Relaxed point defects in FeMg7O8 (Fm-3m)

Each is one defect in a periodic cell, named by the atoms that it adds and removes. Nearby atoms may have rearranged, and its site needn't be the most stable one. Unless it was free, the lattice is the bulk crystal's, which may come from another functional.

One interstitial H atom (Fe2HMg14O16, net moment 1 μB), relaxed in r2SCAN+U with the lattice free:
33
Lattice="-4.2049 4.249 0.0019 8.4073 -4.2496 4.2944 4.2067 4.2465 -8.5972" pbc="T T T"
O 2.064 6.352 -6.476
Mg -0.016 6.453 -6.51
O 4.196 4.256 -6.434
Mg 4.188 4.244 -4.394
Mg 6.26 2.074 -4.331
O 8.39 2.065 -4.333
Mg 10.491 2.118 -4.322
O 4.194 2.188 -4.318
O 2.128 4.228 -4.345
O 6.303 4.236 -4.33
Fe -0.013 4.142 -4.099
O 8.403 -0.052 -2.379
Mg 10.527 -0.019 -2.181
O 2.084 2.127 -2.151
Mg 4.183 2.063 -2.17
O 6.304 2.099 -2.179
Mg 2.028 4.228 -2.161
O -0.037 4.25 -1.992
H 8.375 0.301 -1.357
O 2.057 -0.003 0.003
Mg 4.182 -0.002 0.019
O 6.25 -0.009 -0.004
Mg 2.09 2.141 -0.008
O 4.186 2.054 0.001
Mg 6.308 2.097 -0.021
O -0.028 2.166 0.005
O 6.288 -2.127 2.142
Mg 2.091 0.004 2.126
O 4.176 -0.007 2.091
Mg 6.287 -0.002 2.136
Mg -0.02 2.131 2.127
Mg 8.386 -2.142 2.17
Fe 4.183 -0.002 4.266
